Relaxed structures from a DFT study of Hf(NEtMe)4 adsorbed on α-quartz SiO2(0001) with 9.7 geminal silanols per nm²

They can include metastable forms and reference structures, such as a clean host or a free molecule. Learned potentials proposed many of the starting structures, and made any amorphous part.

A slab (C12H60HfN4O84Si35), relaxed in r2SCAN+rVV10 with the first 56 atoms held:
196
Lattice="12.8783 0 0 -6.4392 11.153 0 0 0 33" pbc="T T F"
O 4.898 0.035 5
H 0.004 0.703 5.009
O 0.299 1.628 5
H 8.283 2.296 5.009
O 8.578 3.221 5
H 3.683 3.89 5.009
O 3.978 4.815 5
H -0.916 5.483 5.009
O -0.621 6.408 5
H 7.363 7.076 5.009
O 7.658 8.001 5
H 2.764 8.669 5.009
O 3.058 9.595 5
H -1.836 10.263 5.009
H 6.634 0.006 5.192
H 2.035 1.599 5.192
H 10.314 3.192 5.192
H 5.714 4.786 5.192
H 1.115 6.379 5.192
H -3.485 7.972 5.192
H 4.794 9.565 5.192
O 7.541 0.274 5.441
O 2.942 1.867 5.441
O -1.658 3.46 5.441
O 6.621 5.053 5.441
O 2.022 6.647 5.441
O -2.578 8.24 5.441
O 5.701 9.833 5.441
Si 4.106 0.968 6.098
Si -0.493 2.562 6.098
Si 7.786 4.155 6.098
Si 3.187 5.748 6.098
Si -1.413 7.341 6.098
Si 6.866 8.935 6.098
Si 2.267 10.528 6.098
O 9.677 0.513 6.697
O 5.077 2.107 6.697
O 0.478 3.7 6.697
O 8.757 5.293 6.697
O 4.157 6.887 6.697
O -0.442 8.48 6.697
O -5.042 10.073 6.697
O -0.869 1.538 7.291
O 7.41 3.131 7.291
O 2.81 4.724 7.291
O -1.789 6.317 7.291
O 6.49 7.911 7.291
O 1.891 9.504 7.291
O -2.709 11.097 7.291
Si 10.744 0.739 7.89
Si 6.144 2.333 7.89
Si 1.545 3.926 7.89
Si -3.054 5.519 7.89
Si 5.224 7.113 7.89
Si 0.625 8.706 7.89
Si -3.974 10.299 7.89
O 6.616 0.911 8.48
O 2.019 2.506 8.482
O 10.297 4.1 8.487
O 5.699 5.694 8.486
O 1.095 7.285 8.485
O -3.503 8.879 8.486
O 4.778 10.473 8.485
O 10.065 1.575 9.095
O 5.47 3.166 9.097
O 0.866 4.76 9.096
O 9.146 6.355 9.096
O 4.543 7.948 9.094
O -0.056 9.54 9.095
O -4.65 11.134 9.097
Si 1.749 1.476 9.697
Si 10.028 3.069 9.701
Si 5.429 4.66 9.698
Si 0.826 6.254 9.7
Si -3.771 7.849 9.701
Si 4.505 9.442 9.698
Si -0.097 11.035 9.695
O 4.89 0.095 10.369
O 0.295 1.683 10.37
O 8.577 3.28 10.38
O 3.971 4.859 10.364
O -0.623 6.461 10.383
O 7.658 8.061 10.383
O 3.053 9.655 10.373
O 7.482 0.121 10.816
O 2.89 1.719 10.817
O -1.706 3.306 10.819
O 6.569 4.898 10.82
O 1.973 6.491 10.815
O -2.626 8.087 10.818
O 5.646 9.677 10.819
Si 4.186 1.034 11.483
Si -0.41 2.619 11.484
Si 7.867 4.219 11.489
Si 3.272 5.805 11.473
Si -1.33 7.405 11.489
Si 6.943 9 11.491
Si 2.345 10.599 11.479
O 9.844 0.551 11.98
O 5.258 2.123 11.995
O 0.661 3.71 11.993
O 8.934 5.315 11.998
O 4.354 6.891 11.967
O -0.26 8.5 11.993
O -4.876 10.101 12.001
O 3.733 0.201 12.79
O -0.862 1.782 12.79
O 7.416 3.391 12.802
O 2.825 4.982 12.79
O -1.784 6.581 12.803
O 6.492 8.167 12.801
O 1.902 9.771 12.795
Si 10.761 0.888 13.277
Si 6.168 2.484 13.289
Si 1.572 4.083 13.28
Si -3.032 5.674 13.291
Si 5.243 7.254 13.274
Si 0.656 8.862 13.282
Si -3.955 10.456 13.288
O 6.915 1.239 14.003
O 2.315 2.845 14.01
O -2.29 4.427 14.007
O 5.985 6.014 14.001
O 1.403 7.614 13.992
O -3.211 9.2 13.988
O 5.043 10.772 13.973
H 6.504 0.375 14.206
H 1.904 1.986 14.237
H 10.186 3.556 14.195
H 5.578 5.144 14.189
H 0.996 6.741 14.171
H 3.332 7.939 14.235
H -3.62 8.33 14.172
H 4.615 9.915 14.164
H 0.623 0.005 14.326
O 1.575 0.206 14.306
H 8.891 1.595 14.287
O 9.846 1.787 14.294
H 4.289 3.185 14.288
O 5.243 3.383 14.295
H -0.3 4.798 14.292
O 0.651 5.008 14.268
H 7.969 6.383 14.295
O 8.924 6.575 14.3
O 4.287 8.137 14.264
H -1.219 9.564 14.291
O -0.264 9.755 14.297
H 4.322 0.479 15.415
H -0.128 2.54 15.381
H 6.364 8.99 15.662
H -4.809 9.162 16.091
H 12.166 1.055 16.155
H 3.53 1.836 16.222
C 4.137 0.945 16.397
C -0.356 2.067 16.352
C 7.073 8.977 16.501
H 1.619 3.853 16.553
H 4.264 9.014 16.632
H -2.044 9.45 16.571
H 5.116 1.269 16.783
H -1.191 2.641 16.784
H 7.064 7.954 16.912
H 4.135 10.73 17.044
N 0.797 2.045 17.228
N 3.47 0.036 17.304
C 1.26 3.4 17.491
C 4.264 9.727 17.458
C -2.176 9.992 17.522
N 6.76 9.962 17.517
H 0.41 4.025 17.814
H -1.161 10.274 17.849
Hf 1.582 0.331 18.036
H 3.402 9.505 18.09
H 3.218 2.86 18.283
H -3.795 8.736 18.256
C 5.556 9.638 18.267
C 2.357 3.486 18.541
C -2.791 9.054 18.549
H 2.716 4.513 18.621
H -2.183 8.155 18.655
H 5.644 8.622 18.689
H 5.486 10.316 19.125
H 1.997 3.17 19.52
H -2.857 9.527 19.53
H -0.396 1.276 19.891
N 1.589 0.601 20.061
H 3.626 0.425 20.415
C 0.358 1.078 20.662
C 2.708 0.607 20.983
H 0.517 2.027 21.2
H -0.085 0.367 21.373
H 2.817 1.613 21.425
H -3.956 9.73 21.705
C -3.842 10.738 22.111
H -2.949 10.759 22.74
H -4.702 10.941 22.75

A slab (C12H60HfN4O84Si35), relaxed in r2SCAN+rVV10 with the first 56 atoms held:
196
Lattice="12.8783 0 0 -6.4392 11.153 0 0 0 33" pbc="T T F"
O 4.898 0.035 5
H 0.004 0.703 5.009
O 0.299 1.628 5
H 8.283 2.296 5.009
O 8.578 3.221 5
H 3.683 3.89 5.009
O 3.978 4.815 5
H -0.916 5.483 5.009
O -0.621 6.408 5
H 7.363 7.076 5.009
O 7.658 8.001 5
H 2.764 8.669 5.009
O 3.058 9.595 5
H -1.836 10.263 5.009
H 6.634 0.006 5.192
H 2.035 1.599 5.192
H 10.314 3.192 5.192
H 5.714 4.786 5.192
H 1.115 6.379 5.192
H -3.485 7.972 5.192
H 4.794 9.565 5.192
O 7.541 0.274 5.441
O 2.942 1.867 5.441
O -1.658 3.46 5.441
O 6.621 5.053 5.441
O 2.022 6.647 5.441
O -2.578 8.24 5.441
O 5.701 9.833 5.441
Si 4.106 0.968 6.098
Si -0.493 2.562 6.098
Si 7.786 4.155 6.098
Si 3.187 5.748 6.098
Si -1.413 7.341 6.098
Si 6.866 8.935 6.098
Si 2.267 10.528 6.098
O 9.677 0.513 6.697
O 5.077 2.107 6.697
O 0.478 3.7 6.697
O 8.757 5.293 6.697
O 4.157 6.887 6.697
O -0.442 8.48 6.697
O -5.042 10.073 6.697
O -0.869 1.538 7.291
O 7.41 3.131 7.291
O 2.81 4.724 7.291
O -1.789 6.317 7.291
O 6.49 7.911 7.291
O 1.891 9.504 7.291
O -2.709 11.097 7.291
Si 10.744 0.739 7.89
Si 6.144 2.333 7.89
Si 1.545 3.926 7.89
Si -3.054 5.519 7.89
Si 5.224 7.113 7.89
Si 0.625 8.706 7.89
Si -3.974 10.299 7.89
O 6.613 0.912 8.484
O 2.019 2.506 8.485
O 10.296 4.1 8.486
O 5.697 5.692 8.482
O 1.096 7.286 8.487
O -3.502 8.879 8.485
O 4.782 10.473 8.484
O 10.065 1.575 9.094
O 5.468 3.168 9.097
O 0.868 4.759 9.096
O 9.143 6.356 9.094
O 4.548 7.947 9.096
O -0.061 9.54 9.092
O -4.65 11.134 9.097
Si 1.748 1.476 9.699
Si 10.028 3.068 9.701
Si 5.429 4.663 9.698
Si 0.827 6.253 9.7
Si -3.772 7.85 9.701
Si 4.508 9.442 9.697
Si -0.103 11.033 9.696
O 4.886 0.09 10.374
O 0.295 1.682 10.371
O 8.577 3.278 10.381
O 3.976 4.869 10.374
O -0.627 6.453 10.374
O 7.66 8.07 10.387
O 3.049 9.648 10.357
O 7.477 0.112 10.818
O 2.888 1.715 10.822
O -1.705 3.308 10.817
O 6.573 4.903 10.815
O 1.969 6.49 10.819
O -2.625 8.085 10.817
O 5.644 9.678 10.823
Si 4.184 1.03 11.488
Si -0.412 2.619 11.485
Si 7.869 4.223 11.486
Si 3.269 5.811 11.483
Si -1.33 7.4 11.482
Si 6.943 9.004 11.497
Si 2.345 10.589 11.468
O 9.848 0.54 11.957
O 5.258 2.122 11.993
O 0.662 3.706 11.998
O 8.938 5.318 11.992
O 4.338 6.904 11.989
O -0.251 8.491 11.975
O -4.882 10.107 12.018
O 3.735 0.201 12.8
O -0.87 1.784 12.789
O 7.412 3.4 12.8
O 2.82 4.982 12.797
O -1.778 6.579 12.801
O 6.492 8.166 12.803
O 1.914 9.755 12.784
Si 10.746 0.889 13.262
Si 6.168 2.487 13.285
Si 1.578 4.069 13.286
Si -3.025 5.668 13.285
Si 5.243 7.261 13.289
Si 0.658 8.855 13.266
Si -3.953 10.456 13.302
O 6.921 1.241 13.994
O 2.335 2.827 13.995
O -2.282 4.413 13.986
O 5.981 6.011 14.003
O 1.386 7.607 13.995
O -3.209 9.199 13.997
O 5.024 10.784 13.978
H 6.513 0.37 14.178
H 8.853 1.597 14.236
H 1.931 1.961 14.212
H 10.179 3.549 14.175
H 5.571 5.143 14.189
H 0.977 6.737 14.175
H -3.624 8.339 14.207
H 4.611 9.916 14.16
O 1.592 0.215 14.326
O 9.809 1.792 14.255
H 4.289 3.174 14.29
O 5.242 3.379 14.296
H -0.298 4.76 14.291
O 0.654 4.966 14.296
H 7.979 6.362 14.302
O 8.934 6.556 14.306
H 3.354 7.951 14.275
O 4.307 8.153 14.291
H -1.214 9.572 14.283
O -0.261 9.772 14.259
H 0.638 0.032 14.365
H -0.81 2.347 15.484
H 4.451 0.751 15.68
H 7.341 8.265 15.684
H 6.289 9.677 15.888
H 0.739 2.762 16.202
C -0.283 2.456 16.447
C 6.784 8.865 16.423
H 10.739 0.529 16.493
H 3.181 3.076 16.604
H -0.869 4.527 16.717
H -2.567 9.657 16.668
H -0.819 9.949 16.71
C 4.419 0.596 16.776
H 5.989 8.218 16.82
N -0.228 1.177 17.13
C -1.781 10.284 17.097
H 5.246 1.198 17.182
C -0.954 3.573 17.243
N 3.166 1.063 17.326
C 11.343 0.605 17.407
H 10.862 3.376 17.396
N -5.219 9.392 17.448
C 3.128 2.499 17.54
H -4.104 7.616 17.556
H 5.012 10.743 17.806
Hf 1.407 0.224 17.897
H 2.192 2.791 18.04
H 10.765 1.182 18.142
H 3.949 2.834 18.19
H -0.482 3.676 18.223
C -4.574 8.349 18.233
H -1.784 10.137 18.18
H 6.552 7.131 18.684
H -3.757 8.799 18.806
C 7.372 7.629 19.203
H 7.916 6.868 19.767
N 1.421 0.354 19.936
H 6.947 8.345 19.91
H 12.219 0.058 20.028
H 3.395 0.967 20.13
C 0.192 0.221 20.695
C 2.571 0.647 20.776
H -3.121 9.778 20.992
H -0.023 1.13 21.279
H 2.34 1.498 21.439
H 6.65 10.53 21.398
C -3.398 10.622 21.627
H -2.528 10.902 22.225
H -4.176 10.285 22.314

A slab (C12H60HfN4O84Si35), relaxed in r2SCAN+rVV10 with the first 56 atoms held:
196
Lattice="12.8783 0 0 -6.4392 11.153 0 0 0 33" pbc="T T F"
O 4.898 0.035 5
H 0.004 0.703 5.009
O 0.299 1.628 5
H 8.283 2.296 5.009
O 8.578 3.221 5
H 3.683 3.89 5.009
O 3.978 4.815 5
H -0.916 5.483 5.009
O -0.621 6.408 5
H 7.363 7.076 5.009
O 7.658 8.001 5
H 2.764 8.669 5.009
O 3.058 9.595 5
H -1.836 10.263 5.009
H 6.634 0.006 5.192
H 2.035 1.599 5.192
H 10.314 3.192 5.192
H 5.714 4.786 5.192
H 1.115 6.379 5.192
H -3.485 7.972 5.192
H 4.794 9.565 5.192
O 7.541 0.274 5.441
O 2.942 1.867 5.441
O -1.658 3.46 5.441
O 6.621 5.053 5.441
O 2.022 6.647 5.441
O -2.578 8.24 5.441
O 5.701 9.833 5.441
Si 4.106 0.968 6.098
Si -0.493 2.562 6.098
Si 7.786 4.155 6.098
Si 3.187 5.748 6.098
Si -1.413 7.341 6.098
Si 6.866 8.935 6.098
Si 2.267 10.528 6.098
O 9.677 0.513 6.697
O 5.077 2.107 6.697
O 0.478 3.7 6.697
O 8.757 5.293 6.697
O 4.157 6.887 6.697
O -0.442 8.48 6.697
O -5.042 10.073 6.697
O -0.869 1.538 7.291
O 7.41 3.131 7.291
O 2.81 4.724 7.291
O -1.789 6.317 7.291
O 6.49 7.911 7.291
O 1.891 9.504 7.291
O -2.709 11.097 7.291
Si 10.744 0.739 7.89
Si 6.144 2.333 7.89
Si 1.545 3.926 7.89
Si -3.054 5.519 7.89
Si 5.224 7.113 7.89
Si 0.625 8.706 7.89
Si -3.974 10.299 7.89
O 6.617 0.912 8.482
O 2.015 2.505 8.483
O 10.294 4.1 8.489
O 5.7 5.693 8.483
O 1.095 7.285 8.484
O -3.501 8.878 8.482
O 4.778 10.473 8.485
O 10.063 1.574 9.095
O 5.469 3.167 9.097
O 0.866 4.761 9.095
O 9.147 6.356 9.096
O 4.547 7.948 9.096
O -0.051 9.542 9.097
O -4.648 11.132 9.098
Si 1.75 1.474 9.699
Si 10.026 3.067 9.702
Si 5.431 4.662 9.697
Si 0.827 6.255 9.699
Si -3.767 7.851 9.7
Si 4.51 9.443 9.7
Si -0.089 11.037 9.699
O 4.901 0.096 10.379
O 0.296 1.674 10.374
O 8.577 3.277 10.385
O 3.975 4.867 10.365
O -0.621 6.463 10.383
O 7.663 8.063 10.383
O 3.06 9.653 10.38
O 7.496 0.125 10.814
O 2.895 1.72 10.813
O -1.707 3.299 10.819
O 6.571 4.9 10.818
O 1.974 6.494 10.814
O -2.621 8.091 10.814
O 5.655 9.682 10.817
Si 4.191 1.04 11.485
Si -0.408 2.616 11.483
Si 7.867 4.221 11.491
Si 3.274 5.811 11.474
Si -1.327 7.411 11.488
Si 6.951 9.003 11.49
Si 2.354 10.6 11.485
O 9.861 0.543 11.99
O 5.259 2.133 11.996
O 0.665 3.713 11.975
O 8.936 5.317 11.997
O 4.348 6.902 11.973
O -0.255 8.503 11.993
O -4.868 10.102 12.005
O 3.735 0.214 12.795
O -0.853 1.794 12.802
O 7.414 3.399 12.807
O 2.827 4.984 12.788
O -1.784 6.587 12.802
O 6.494 8.168 12.796
O 1.902 9.777 12.8
Si 10.772 0.893 13.287
Si 6.166 2.49 13.293
Si 1.568 4.089 13.267
Si -3.03 5.677 13.289
Si 5.244 7.262 13.277
Si 0.655 8.868 13.285
Si -3.944 10.456 13.292
O 6.914 1.243 14.003
O 2.296 2.849 14.006
O -2.28 4.431 13.999
O 5.981 6.018 14.001
O 1.401 7.621 13.998
O -3.183 9.197 13.97
O 5.055 10.788 14.005
H 6.501 0.38 14.207
H 1.884 1.988 14.216
H 10.197 3.56 14.19
H -0.322 4.821 14.23
O 0.633 5.02 14.238
H 5.571 5.15 14.191
H 0.994 6.746 14.164
H -3.602 8.337 14.173
H 4.639 9.919 14.174
O 1.582 0.192 14.318
H 8.897 1.604 14.29
O 9.852 1.797 14.296
H 4.288 3.183 14.303
O 5.241 3.386 14.302
H 7.972 6.386 14.299
O 8.928 6.573 14.303
H 3.345 7.958 14.251
O 4.3 8.158 14.269
H -1.222 9.567 14.293
O -0.267 9.762 14.296
H -5.803 11.119 14.357
H 6.833 8.688 15.436
H 4.28 0.477 15.461
H 0.155 2.977 15.672
H -0.485 1.348 15.925
H 3.333 1.778 16.203
H -4.486 8.885 16.253
C 4.01 0.951 16.422
C -0.21 2.276 16.433
C 7.324 8.736 16.422
H 4.821 9.352 16.631
H 1.324 4.655 16.68
H -1.974 9.482 16.674
H 4.941 1.368 16.837
H -1.135 2.708 16.849
H 7.187 7.75 16.893
H 2.822 3.88 17.204
N 6.781 9.805 17.233
N 3.39 0.008 17.328
N 0.772 2.014 17.464
C 1.862 4.273 17.548
H 11.1 0.459 17.615
C 5.383 9.567 17.553
C -2.147 10.056 17.602
H -1.157 10.448 17.892
Hf 1.464 0.173 18.016
H 2.057 5.114 18.218
H 5.292 8.66 18.175
C 1.066 3.189 18.272
C 4.736 10.743 18.269
H -3.625 8.7 18.456
H 3.729 10.482 18.598
H 0.126 3.624 18.651
C -2.637 9.112 18.688
H -1.95 8.269 18.788
H 1.628 2.873 19.159
H 5.299 11.037 19.161
H -2.705 9.619 19.651
N 1.541 0.019 20.053
H 3.153 1.365 20.093
H 6.719 9.53 20.227
C 2.514 0.805 20.785
C -5.565 10.182 20.878
H 3.18 0.162 21.383
H -4.813 9.531 21.357
H 12.09 0.265 21.52
H 2.06 1.534 21.47
C 6.41 10.767 21.961
H 5.904 9.971 22.511
H 0.541 0.203 22.681

A slab (C12H60HfN4O84Si35), relaxed in r2SCAN+rVV10 with the first 56 atoms held:
196
Lattice="12.8783 0 0 -6.4392 11.153 0 0 0 33" pbc="T T F"
O 4.898 0.035 5
H 0.004 0.703 5.009
O 0.299 1.628 5
H 8.283 2.296 5.009
O 8.578 3.221 5
H 3.683 3.89 5.009
O 3.978 4.815 5
H -0.916 5.483 5.009
O -0.621 6.408 5
H 7.363 7.076 5.009
O 7.658 8.001 5
H 2.764 8.669 5.009
O 3.058 9.595 5
H -1.836 10.263 5.009
H 6.634 0.006 5.192
H 2.035 1.599 5.192
H 10.314 3.192 5.192
H 5.714 4.786 5.192
H 1.115 6.379 5.192
H -3.485 7.972 5.192
H 4.794 9.565 5.192
O 7.541 0.274 5.441
O 2.942 1.867 5.441
O -1.658 3.46 5.441
O 6.621 5.053 5.441
O 2.022 6.647 5.441
O -2.578 8.24 5.441
O 5.701 9.833 5.441
Si 4.106 0.968 6.098
Si -0.493 2.562 6.098
Si 7.786 4.155 6.098
Si 3.187 5.748 6.098
Si -1.413 7.341 6.098
Si 6.866 8.935 6.098
Si 2.267 10.528 6.098
O 9.677 0.513 6.697
O 5.077 2.107 6.697
O 0.478 3.7 6.697
O 8.757 5.293 6.697
O 4.157 6.887 6.697
O -0.442 8.48 6.697
O -5.042 10.073 6.697
O -0.869 1.538 7.291
O 7.41 3.131 7.291
O 2.81 4.724 7.291
O -1.789 6.317 7.291
O 6.49 7.911 7.291
O 1.891 9.504 7.291
O -2.709 11.097 7.291
Si 10.744 0.739 7.89
Si 6.144 2.333 7.89
Si 1.545 3.926 7.89
Si -3.054 5.519 7.89
Si 5.224 7.113 7.89
Si 0.625 8.706 7.89
Si -3.974 10.299 7.89
O 6.633 0.91 8.468
O 2.01 2.504 8.491
O 10.307 4.11 8.499
O 5.683 5.686 8.479
O 1.099 7.288 8.491
O -3.499 8.881 8.483
O 4.795 10.483 8.498
O 10.05 1.578 9.082
O 5.469 3.16 9.097
O 0.862 4.754 9.092
O 9.129 6.375 9.09
O 4.58 7.959 9.109
O -0.08 9.53 9.079
O -4.655 11.127 9.1
Si 1.722 1.468 9.698
Si 10.013 3.066 9.697
Si 5.414 4.656 9.693
Si 0.818 6.246 9.693
Si -3.765 7.87 9.715
Si 4.539 9.454 9.72
Si -0.127 11.027 9.664
O 4.84 0.107 10.277
O 0.255 1.657 10.348
O 8.55 3.291 10.342
O 3.949 4.834 10.352
O -0.636 6.431 10.365
O 3.066 9.656 10.364
O 7.718 8.173 10.467
O 7.422 0.068 10.819
O 2.841 1.7 10.844
O -1.74 3.276 10.841
O 6.552 4.912 10.815
O 1.952 6.469 10.824
O -2.597 8.088 10.809
O 5.665 9.714 10.854
Si 4.169 1.006 11.44
Si -0.452 2.557 11.489
Si 7.857 4.226 11.463
Si 3.247 5.766 11.47
Si -1.323 7.382 11.478
Si 2.314 10.58 11.455
Si 6.956 9.069 11.592
O 9.752 0.597 11.931
O 5.25 2.113 11.911
O 0.631 3.637 12.006
O 8.938 5.305 11.98
O 4.325 6.846 11.97
O -0.231 8.459 11.967
O -4.956 10.177 12.261
O 3.808 0.135 12.738
O -0.904 1.704 12.786
O 7.411 3.378 12.764
O 2.792 4.924 12.778
O -1.768 6.552 12.793
O 6.45 8.133 12.806
O 1.918 9.729 12.777
Si 10.67 0.856 13.242
Si 6.158 2.458 13.205
Si 1.574 3.981 13.27
Si -3.016 5.64 13.272
Si 5.22 7.206 13.273
Si 0.663 8.831 13.261
Si -3.865 10.489 13.451
O 6.898 1.202 13.911
O 4.804 10.693 13.946
O 2.344 2.746 13.981
O -2.269 4.378 13.963
O 5.98 5.96 13.977
O 1.383 7.571 13.991
O -3.106 9.142 13.975
H 6.497 0.321 14.064
H 2.098 1.776 14.116
H 10.183 3.507 14.12
H 5.576 5.084 14.139
H 4.383 9.825 14.081
H 8.835 1.633 14.24
O 9.792 1.815 14.249
H 4.267 3.156 14.168
O 5.223 3.344 14.218
H 0.961 6.712 14.174
H 3.285 7.815 14.226
H -3.558 8.313 14.216
H -0.305 4.685 14.254
O 0.657 4.824 14.34
H 7.984 6.336 14.266
O 8.943 6.503 14.312
O 4.233 8.036 14.283
H -1.218 9.538 14.269
O -0.26 9.738 14.257
O 1.987 0.249 14.636
H 6.802 9.592 15.041
H -0.414 0.787 15.519
H 7.056 7.928 15.609
H 1.296 2.455 15.724
H 5.489 1.253 15.845
H -1.058 2.399 15.916
C 6.767 8.944 15.915
H 3.901 1.894 16.224
H 5.718 8.897 16.227
C -0.438 1.571 16.275
H -1.955 8.394 16.436
C 4.705 1.243 16.607
N 0.937 2.024 16.575
H -0.299 10.271 16.704
Hf 2.203 0.04 16.836
H 2.65 4.13 16.809
N -2.223 11.06 16.872
N -5.244 9.436 16.969
H 11.984 1.174 17.182
H 0.184 3.852 17.286
C -1.619 8.736 17.418
C -1.178 10.185 17.358
H 5.112 1.742 17.503
C 0.92 3.098 17.594
H 8.237 7.576 17.734
H -0.795 8.099 17.744
C 2.281 3.738 17.76
H 5.785 7.464 17.969
C 7.714 8.486 18.074
H -2.447 8.603 18.115
H 3.005 3.025 18.154
H -0.847 10.515 18.359
H 0.58 2.66 18.531
H 2.217 4.573 18.458
C 6.367 8.07 18.664
H -0.003 0.112 18.908
N 2.083 0.384 18.882
H -4.55 8.931 18.86
H 5.771 8.943 18.936
H 4.041 1.022 19.194
C 0.827 0.281 19.599
H 6.529 7.475 19.565
C 3.167 0.737 19.784
H 0.604 1.19 20.181
H -2.536 9.893 20.176
H -5.628 10.595 20.309
H 2.887 1.624 20.379
C -2.858 10.771 20.739
H -3.675 10.473 21.398
H -2.027 11.096 21.37

A slab (C12H60HfN4O84Si35), relaxed in r2SCAN+rVV10 with the first 56 atoms held:
196
Lattice="12.8783 0 0 -6.4392 11.153 0 0 0 33" pbc="T T F"
O 4.898 0.035 5
H 0.004 0.703 5.009
O 0.299 1.628 5
H 8.283 2.296 5.009
O 8.578 3.221 5
H 3.683 3.89 5.009
O 3.978 4.815 5
H -0.916 5.483 5.009
O -0.621 6.408 5
H 7.363 7.076 5.009
O 7.658 8.001 5
H 2.764 8.669 5.009
O 3.058 9.595 5
H -1.836 10.263 5.009
H 6.634 0.006 5.192
H 2.035 1.599 5.192
H 10.314 3.192 5.192
H 5.714 4.786 5.192
H 1.115 6.379 5.192
H -3.485 7.972 5.192
H 4.794 9.565 5.192
O 7.541 0.274 5.441
O 2.942 1.867 5.441
O -1.658 3.46 5.441
O 6.621 5.053 5.441
O 2.022 6.647 5.441
O -2.578 8.24 5.441
O 5.701 9.833 5.441
Si 4.106 0.968 6.098
Si -0.493 2.562 6.098
Si 7.786 4.155 6.098
Si 3.187 5.748 6.098
Si -1.413 7.341 6.098
Si 6.866 8.935 6.098
Si 2.267 10.528 6.098
O 9.677 0.513 6.697
O 5.077 2.107 6.697
O 0.478 3.7 6.697
O 8.757 5.293 6.697
O 4.157 6.887 6.697
O -0.442 8.48 6.697
O -5.042 10.073 6.697
O -0.869 1.538 7.291
O 7.41 3.131 7.291
O 2.81 4.724 7.291
O -1.789 6.317 7.291
O 6.49 7.911 7.291
O 1.891 9.504 7.291
O -2.709 11.097 7.291
Si 10.744 0.739 7.89
Si 6.144 2.333 7.89
Si 1.545 3.926 7.89
Si -3.054 5.519 7.89
Si 5.224 7.113 7.89
Si 0.625 8.706 7.89
Si -3.974 10.299 7.89
O 6.607 0.908 8.483
O 2.013 2.505 8.489
O 10.306 4.109 8.498
O 5.692 5.687 8.472
O 1.105 7.288 8.486
O -3.5 8.88 8.482
O 4.792 10.48 8.494
O 10.052 1.575 9.084
O 5.47 3.164 9.096
O 0.865 4.755 9.093
O 9.131 6.372 9.09
O 4.577 7.954 9.109
O -0.076 9.531 9.085
O -4.65 11.129 9.101
Si 1.737 1.471 9.701
Si 10.016 3.064 9.696
Si 5.42 4.661 9.687
Si 0.823 6.249 9.69
Si -3.765 7.867 9.712
Si 4.536 9.45 9.714
Si -0.129 11.024 9.686
O 8.551 3.281 10.34
O 3.958 4.853 10.346
O 4.855 0.079 10.351
O 0.273 1.665 10.359
O -0.634 6.44 10.354
O 3.064 9.644 10.36
O 7.709 8.156 10.456
O 7.446 0.082 10.815
O 2.867 1.709 10.833
O -1.737 3.273 10.838
O 6.558 4.915 10.81
O 1.954 6.475 10.822
O -2.598 8.09 10.807
O 5.661 9.71 10.848
Si 4.167 1.009 11.485
Si -0.438 2.575 11.489
Si 7.865 4.229 11.454
Si 3.256 5.782 11.466
Si -1.316 7.391 11.469
Si 2.328 10.579 11.452
Si 6.96 9.069 11.573
O 9.796 0.571 11.926
O 5.262 2.107 11.949
O 0.63 3.669 12
O 8.954 5.308 11.95
O 4.327 6.871 11.967
O -0.222 8.466 11.958
O -4.939 10.178 12.211
O 3.751 0.195 12.805
O -0.885 1.723 12.792
O 7.423 3.397 12.767
O 2.815 4.933 12.771
O -1.754 6.554 12.782
O 6.458 8.156 12.812
O 1.922 9.744 12.78
Si 10.695 0.864 13.239
Si 6.177 2.478 13.23
Si -3.005 5.64 13.245
Si 1.579 4.014 13.262
Si 5.22 7.234 13.269
Si 0.665 8.842 13.257
Si -3.909 10.477 13.459
O 6.936 1.234 13.944
O 2.338 2.759 13.95
O -2.267 4.38 13.944
O -3.103 9.134 13.935
O 5.97 5.99 13.984
O 1.392 7.593 13.995
O 4.851 10.728 13.988
H 6.533 0.356 14.108
H 10.18 3.513 14.102
H 5.574 5.109 14.142
H 4.446 9.845 14.094
H 8.838 1.63 14.221
O 9.796 1.817 14.232
H 1.994 1.858 14.154
H 4.299 3.174 14.216
O 5.251 3.381 14.237
H 7.986 6.349 14.212
H 0.986 6.721 14.162
H 3.293 7.872 14.224
H -3.532 8.29 14.165
H -1.225 9.55 14.24
O -0.268 9.753 14.24
H -0.283 4.735 14.259
O 0.675 4.905 14.303
O 8.945 6.505 14.275
O 4.243 8.089 14.27
O 1.827 0.113 14.663
H 6.991 8.905 15.221
H -0.252 0.529 15.408
H 4.852 1.09 15.374
H 0.737 2.603 15.707
H -1.022 2.705 15.719
H 7.375 7.357 15.997
H 3.426 1.814 16.11
C 6.923 8.342 16.159
C 4.293 1.167 16.314
C -0.152 2.349 16.284
N -0.203 0.867 16.371
H 5.856 8.188 16.353
H 10.557 0.812 16.502
H -0.598 10.307 16.59
H -2.154 8.336 16.76
Hf -4.58 10.895 16.846
N -2.548 11.027 16.815
C 11.431 0.405 17.018
H 4.928 1.718 17.026
H 4.953 10.469 16.98
N 7.591 9.053 17.236
C -1.415 10.285 17.325
H 0.033 4.121 17.455
C -0.089 3.051 17.626
C -1.758 8.843 17.644
H -0.873 8.305 17.987
H 11.41 0.72 18.056
H 0.756 2.69 18.213
H -1.002 2.913 18.206
H -1.017 10.781 18.229
H 5.881 7.036 18.32
H 8.334 7.388 18.271
H -2.515 8.784 18.428
C 7.685 8.259 18.454
N 1.804 0.429 18.797
H 3.583 1.516 18.78
C 6.344 7.762 18.989
H 5.645 8.589 19.129
H -4.701 8.87 19.214
H 6.353 10.747 19.165
C 2.846 1.162 19.502
C 0.649 0.233 19.652
H 0.154 1.182 19.921
H 2.418 2.061 19.977
H 6.49 7.273 19.954
H -2.433 10.598 20.119
C 3.571 0.34 20.568
H -5.523 10.89 20.594
H 4.376 0.924 21.019
H 2.904 0.027 21.372
